Relaxed structures: Pmmn Ag3Sn(100) on Fm-3m TiN(100)

3 cells of Ag3Sn(100) on 10 of TiN(100), with [010] along [011]; the film is strained by −0.6% and −3.4% in the plane and +2.7% along its normal. The learned potential PET-MAD placed the film on the substrate, for up to three pairs of terminations. DFT then relaxed up to 6 Å on each side of the interface, with the rest of the substrate held and the rest of the film rigid, and the same atoms of each slab alone.

The interface (45 Ag, 60 N, 15 Sn and 60 Ti atoms), relaxed in r2SCAN+rVV10:
180
Lattice="5.9858 0 0 0 14.9645 0 0 0 38.4" pbc="T T F"
N 0.001 0 7.467
N 2.994 0 7.467
N 0.001 2.993 7.467
N 2.994 2.993 7.467
N 0.001 5.985 7.467
N 2.994 5.985 7.467
N 0.001 8.978 7.467
N 2.994 8.978 7.467
N 0.001 11.971 7.467
N 2.994 11.971 7.467
Ti 1.496 1.494 7.649
Ti 4.489 1.494 7.649
Ti 1.496 4.487 7.649
Ti 4.489 4.487 7.649
Ti 1.496 7.48 7.649
Ti 4.489 7.48 7.649
Ti 1.496 10.473 7.649
Ti 4.489 10.473 7.649
Ti 1.496 13.466 7.649
Ti 4.489 13.466 7.649
N 1.496 1.495 9.63
N 4.489 1.495 9.63
N 1.496 4.488 9.63
N 4.489 4.488 9.63
N 1.496 7.48 9.63
N 4.489 7.48 9.63
N 1.496 10.473 9.63
N 4.489 10.473 9.63
N 1.496 13.466 9.63
N 4.489 13.466 9.63
Ti 2.991 2.991 9.65
Ti 5.984 2.991 9.65
Ti 2.991 5.984 9.65
Ti 5.984 5.984 9.65
Ti 2.991 8.977 9.65
Ti 5.984 8.977 9.65
Ti 2.991 11.969 9.65
Ti 5.984 11.969 9.65
Ti 2.991 14.962 9.65
Ti 5.984 14.962 9.65
Ti 1.494 1.496 11.73
Ti 4.487 1.496 11.73
Ti 1.494 4.489 11.73
Ti 4.487 4.489 11.73
Ti 1.494 7.482 11.73
Ti 4.487 7.482 11.73
Ti 1.494 10.475 11.73
Ti 4.487 10.475 11.73
Ti 1.494 13.468 11.73
Ti 4.487 13.468 11.73
N -0.001 -0.001 11.76
N 2.992 -0.001 11.76
N -0.001 2.992 11.76
N 2.992 2.992 11.76
N -0.001 5.984 11.76
N 2.992 5.984 11.76
N -0.001 8.977 11.76
N 2.992 8.977 11.76
N -0.001 11.97 11.76
N 2.992 11.97 11.76
N 1.495 1.496 13.835
N 4.488 1.496 13.835
N 1.495 4.489 13.839
N 4.488 4.489 13.839
N 1.495 7.482 13.838
N 4.488 7.482 13.838
N 1.495 10.474 13.837
N 4.488 10.474 13.837
N 1.494 13.467 13.838
N 4.488 13.467 13.838
Ti 2.991 2.993 13.875
Ti 5.984 2.996 13.872
Ti 2.991 5.984 13.88
Ti 5.984 5.985 13.879
Ti 2.991 8.978 13.88
Ti 5.984 8.979 13.873
Ti 2.991 11.97 13.879
Ti 5.984 11.97 13.879
Ti 2.991 14.962 13.875
Ti 5.984 14.962 13.871
N 2.991 0.002 15.984
N 5.984 -0.001 15.989
Ti 1.49 1.495 15.954
Ti 4.492 1.495 15.954
N 2.991 2.989 15.983
N 5.984 2.991 15.99
Ti 1.496 4.486 15.951
Ti 4.487 4.486 15.951
N 2.991 5.986 15.983
N 5.984 5.984 15.995
Ti 1.492 7.481 15.961
Ti 4.491 7.481 15.961
N 2.991 8.977 15.991
N 5.984 8.977 15.996
Ti 1.492 10.473 15.959
Ti 4.49 10.473 15.959
N 2.991 11.97 15.981
N 5.984 11.971 15.994
Ti 1.495 13.472 15.952
Ti 4.487 13.472 15.952
Ti 2.992 0.012 18.022
Ti 5.985 0.009 18.038
N 1.486 1.495 18.026
N 4.496 1.495 18.026
Ti 2.991 2.979 18.021
Ti 5.984 2.984 18.029
Ti 2.991 5.972 18.017
Ti 5.984 5.982 18.026
N 1.492 7.478 18.046
N 4.491 7.479 18.046
Ti 2.992 8.977 18.024
N 1.494 10.477 18.045
N 4.489 10.477 18.045
Ti 2.991 11.981 18.013
Ti 5.984 11.972 18.019
N 1.498 4.483 18.068
N 4.485 4.483 18.068
Ti 5.985 8.979 18.052
N 1.497 13.471 18.066
N 4.486 13.471 18.066
Ag 1.468 4.031 20.741
Ag 4.521 4.031 20.741
Ag 1.469 14 20.753
Ag 4.521 14 20.753
Ag 0.002 1.548 20.889
Sn 2.995 1.548 20.882
Ag 1.476 9.017 20.891
Ag 4.514 9.017 20.891
Ag 0.002 6.551 20.988
Sn 2.995 6.558 20.991
Ag 0.002 11.525 21.003
Sn 2.995 11.497 20.988
Ag 1.522 2.321 23.334
Ag 4.469 2.32 23.335
Sn 0.002 4.757 23.329
Ag 2.995 4.786 23.317
Sn 0.002 14.764 23.323
Ag 2.995 14.788 23.309
Ag 1.522 7.314 23.392
Ag 4.469 7.313 23.392
Sn 0.002 9.765 23.396
Ag 2.995 9.811 23.374
Ag 1.522 12.336 23.368
Ag 4.468 12.336 23.368
Ag 0.007 1.538 25.806
Sn 2.996 1.54 25.805
Ag 1.49 4.009 25.806
Ag 4.497 4.003 25.806
Ag 0.007 6.527 25.806
Sn 2.996 6.528 25.805
Ag 1.49 8.997 25.806
Ag 4.497 8.991 25.806
Ag 0.007 11.515 25.806
Sn 2.996 11.516 25.805
Ag 1.49 13.986 25.806
Ag 4.497 13.979 25.806
Sn 0.002 4.783 28.25
Sn 0.002 9.771 28.25
Sn 0.002 14.76 28.25
Ag 1.539 2.314 28.28
Ag 4.45 2.313 28.277
Ag 2.996 4.83 28.264
Ag 1.539 7.303 28.28
Ag 4.45 7.301 28.277
Ag 2.996 9.818 28.264
Ag 1.539 12.291 28.28
Ag 4.45 12.289 28.277
Ag 2.996 14.807 28.264
Ag 0 1.562 30.689
Ag 1.513 4.04 30.669
Ag 4.474 4.038 30.667
Ag 0 6.55 30.689
Ag 1.513 9.028 30.669
Ag 4.474 9.026 30.667
Ag 0 11.539 30.689
Ag 1.513 14.016 30.669
Ag 4.474 14.014 30.667
Sn 2.994 1.566 30.937
Sn 2.994 6.554 30.937
Sn 2.994 11.542 30.937

The strained slab of Pmmn Ag3Sn(100) alone (45 Ag and 15 Sn atoms), relaxed in r2SCAN+rVV10:
60
Lattice="5.9858 0 0 0 14.9645 0 0 0 24" pbc="T T F"
Sn 2.999 1.523 6.988
Sn 2.999 6.511 6.988
Sn 2.999 11.499 6.989
Ag 0.007 1.543 7.105
Ag 1.505 4.011 7.105
Ag 4.493 4.011 7.105
Ag 0.005 6.531 7.105
Ag 1.505 8.999 7.105
Ag 4.492 8.999 7.104
Ag 0.006 11.519 7.104
Ag 1.505 13.987 7.105
Ag 4.493 13.987 7.104
Ag 1.538 2.305 9.534
Ag 4.46 2.305 9.534
Sn 0.005 4.764 9.537
Ag 1.538 7.294 9.533
Ag 4.46 7.293 9.534
Sn 0.005 9.752 9.537
Ag 1.536 12.282 9.535
Ag 4.459 12.281 9.533
Sn 0.005 14.74 9.537
Ag 2.999 4.802 9.552
Ag 2.999 9.791 9.552
Ag 2.998 14.779 9.552
Ag 0.01 1.521 11.999
Sn 2.999 1.523 11.998
Ag 1.494 3.992 11.998
Ag 4.5 3.986 11.999
Ag 0.01 6.509 11.999
Sn 2.999 6.511 11.998
Ag 1.494 8.98 11.998
Ag 4.5 8.974 11.999
Ag 0.01 11.497 11.999
Sn 2.999 11.499 11.998
Ag 1.494 13.968 11.998
Ag 4.5 13.962 11.999
Sn 0.005 4.766 14.443
Sn 0.005 9.754 14.443
Sn 0.005 14.742 14.443
Ag 1.543 2.297 14.473
Ag 4.453 2.296 14.469
Ag 3 4.813 14.456
Ag 1.543 7.285 14.473
Ag 4.453 7.284 14.469
Ag 3 9.801 14.456
Ag 1.543 12.273 14.473
Ag 4.453 12.272 14.469
Ag 3 14.789 14.456
Ag 0.003 1.545 16.881
Ag 1.517 4.022 16.862
Ag 4.478 4.021 16.86
Ag 0.003 6.533 16.881
Ag 1.517 9.01 16.862
Ag 4.478 9.009 16.86
Ag 0.003 11.521 16.881
Ag 1.517 13.999 16.862
Ag 4.478 13.997 16.86
Sn 2.997 1.548 17.13
Sn 2.997 6.537 17.13
Sn 2.997 11.525 17.13
